Relaxed point defects in CdTe2MgBr2Li2 (Pmc21)

Each is one defect in a periodic cell, named by the atoms that it adds and removes. Nearby atoms may have rearranged, and its site needn't be the most stable one. Unless it was free, the lattice is the bulk crystal's, which may come from another functional.

Se in place of one Br atom (Br15Cd8Li16Mg8SeTe16, charge +1), loosely relaxed in r2SCAN:
64
Lattice="-8.9681 0 7.2713 8.9681 0 7.2713 0 14.9696 0" pbc="T T T"
Li 0.009 8.803 0.336
Te -0.122 1.213 2.631
Te 2.243 12.016 2.605
Te -2.301 12.056 2.614
Br -2.188 5.184 2.846
Br 0.043 8.354 2.973
Mg 2.243 2.301 3.313
Cd -0.021 13.435 3.383
Mg -2.293 2.665 3.523
Li -4.397 6.265 3.84
Li 2.243 9.519 3.791
Li -2.197 9.561 3.784
Se 2.237 4.631 4.269
Li -0.036 6.074 4.284
Li 4.52 6.069 4.284
Te 6.805 2.944 6.249
Te -4.478 13.624 6.193
Te 0.008 13.648 6.225
Te 4.472 13.645 6.218
Te -2.32 2.944 6.25
Te -6.73 2.812 6.372
Te 2.254 3.056 6.379
Br -4.444 6.511 6.443
Br -2.25 9.813 6.444
Br 6.73 9.813 6.445
Br -6.727 9.788 6.458
Br 2.241 9.824 6.464
Li -6.727 5.49 6.656
Br -0.068 6.503 6.826
Br 4.551 6.499 6.827
Cd -0.168 1.391 6.923
Cd 4.649 1.392 6.925
Cd -4.447 1.327 7.068
Mg -6.726 12.334 7.154
Mg -2.247 12.339 7.165
Mg 6.725 12.339 7.166
Mg 2.242 12.353 7.202
Li -2.306 5.407 7.504
Li 6.79 5.405 7.504
Li 2.241 5.607 7.636
Li -4.496 8.803 7.61
Li -0.026 8.909 7.623
Li 4.507 8.906 7.624
Te 0.057 1.404 9.777
Te 4.433 1.405 9.777
Te -4.357 1.212 9.907
Te -2.2 12.053 9.883
Te 2.248 12.14 9.914
Br -2.289 5.184 10.117
Br -4.527 8.352 10.247
Br 0.001 8.597 10.203
Br 4.485 8.594 10.203
Br 2.243 5.224 10.266
Cd -0.002 13.625 10.612
Cd 4.484 13.64 10.617
Cd -4.469 13.443 10.651
Mg -2.18 2.664 10.792
Mg 2.246 2.654 10.908
Li -0.084 6.268 11.11
Li -2.288 9.561 11.056
Li 2.244 9.65 11.075
Te -0.009 13.628 13.463
Br -0.042 6.511 13.713
Cd -0.037 1.321 14.336

Se in place of one Br atom (Br31Cd16Li32Mg16SeTe32, charge -1), relaxed in r2SCAN:
128
Lattice="-8.9681 0 -14.5426 -8.9681 0 14.5426 -8.9681 14.9696 0" pbc="T T T"
Te -8.916 1.391 -11.851
Te -15.694 12.115 -11.85
Br -11.264 5.173 -11.732
Br -13.476 8.529 -11.667
Cd -17.919 13.651 -11.101
Mg -11.186 2.662 -10.979
Li -15.693 9.621 -10.769
Li -13.448 6.192 -10.658
Te -11.207 2.842 -8.243
Te -17.938 13.592 -8.25
Te -13.45 13.59 -8.25
Br -15.694 9.786 -8.073
Br -11.224 9.792 -8.069
Br -13.463 6.438 -8.028
Br -9.002 6.444 -8.028
Cd -13.444 1.356 -7.469
Cd -8.96 1.357 -7.474
Mg -20.176 12.323 -7.304
Mg -15.695 12.329 -7.305
Li -11.204 5.349 -7.153
Li -15.693 5.346 -7.137
Li -17.935 8.764 -7.009
Li -13.454 8.763 -7.009
Te -13.455 1.359 -4.624
Te -8.979 1.354 -4.619
Te -4.473 1.353 -4.62
Te -20.181 12.111 -4.578
Te -15.694 12.1 -4.58
Te -11.208 12.111 -4.578
Br -15.694 5.176 -4.456
Br -11.214 5.17 -4.452
Br -6.726 5.169 -4.495
Br -17.936 8.527 -4.396
Br -13.452 8.527 -4.395
Br -8.968 8.54 -4.394
Cd -22.425 13.611 -3.813
Cd -17.934 13.607 -3.812
Cd -13.454 13.606 -3.812
Mg -15.693 2.637 -3.665
Mg -11.215 2.636 -3.666
Mg -6.725 2.651 -3.721
Li -20.178 9.605 -3.493
Li -15.694 9.597 -3.481
Li -11.21 9.605 -3.492
Li -17.938 6.196 -3.368
Li -13.45 6.196 -3.367
Li -8.955 6.195 -3.415
Te -6.725 2.848 -0.985
Te -15.694 2.881 -0.963
Te -22.425 13.618 -0.973
Te -17.932 13.594 -0.966
Te -13.457 13.594 -0.965
Te -8.964 13.618 -0.972
Te -11.215 2.844 -0.948
Br -17.978 6.43 -0.794
Br -13.411 6.43 -0.793
Br -8.956 6.433 -0.784
Br -4.496 6.433 -0.785
Br -20.185 9.792 -0.807
Br -15.695 9.772 -0.799
Br -11.205 9.792 -0.806
Br -6.727 9.79 -0.812
Cd -8.964 1.362 -0.19
Cd -4.486 1.362 -0.19
Cd -17.908 1.385 -0.138
Cd -13.477 1.385 -0.137
Mg -24.663 12.331 -0.029
Mg -20.189 12.324 -0.032
Mg -15.695 12.297 -0.024
Mg -11.2 12.324 -0.032
Li -6.726 5.343 0.12
Li -20.176 5.356 0.139
Li -11.213 5.356 0.141
Li -17.945 8.717 0.273
Li -13.445 8.717 0.273
Li -22.421 8.755 0.252
Li -8.968 8.755 0.252
Li -15.695 5.331 0.366
Te -13.501 1.389 2.694
Te -8.972 1.352 2.653
Te -4.478 1.353 2.653
Te -20.207 12.13 2.69
Te -15.693 12.083 2.7
Te -11.179 12.13 2.69
Br -11.154 5.172 2.813
Br -6.725 5.171 2.818
Se -15.693 5.324 2.838
Br -8.943 8.529 2.876
Br -18.024 8.602 2.873
Br -13.363 8.603 2.873
Cd -22.436 13.648 3.442
Cd -17.937 13.593 3.435
Cd -13.449 13.593 3.436
Mg -15.692 2.947 3.527
Mg -6.725 2.632 3.583
Mg -11.232 2.661 3.565
Li -15.694 9.496 3.721
Li -17.793 6.198 3.79
Li -13.593 6.198 3.791
Li -20.214 9.628 3.778
Li -11.173 9.628 3.778
Li -8.97 6.192 3.886
Te -15.69 2.82 6.302
Te -11.209 2.84 6.302
Te -6.723 2.849 6.308
Te -17.937 13.595 6.289
Te -13.451 13.596 6.29
Br -13.417 6.444 6.515
Br -8.956 6.438 6.515
Br -15.694 9.784 6.452
Br -11.196 9.792 6.474
Cd -13.455 1.355 7.069
Cd -8.97 1.355 7.075
Mg -20.18 12.321 7.239
Mg -15.694 12.305 7.218
Li -15.693 5.368 7.258
Li -11.215 5.349 7.389
Li -17.936 8.749 7.515
Li -13.452 8.749 7.515
Te -8.964 1.359 9.92
Te -15.694 12.111 9.949
Br -11.206 5.17 10.09
Br -13.452 8.54 10.148
Cd -17.931 13.61 10.73
Mg -11.204 2.636 10.876
Li -15.694 9.612 11.039
Li -13.465 6.195 11.127
Te -11.203 2.843 13.595
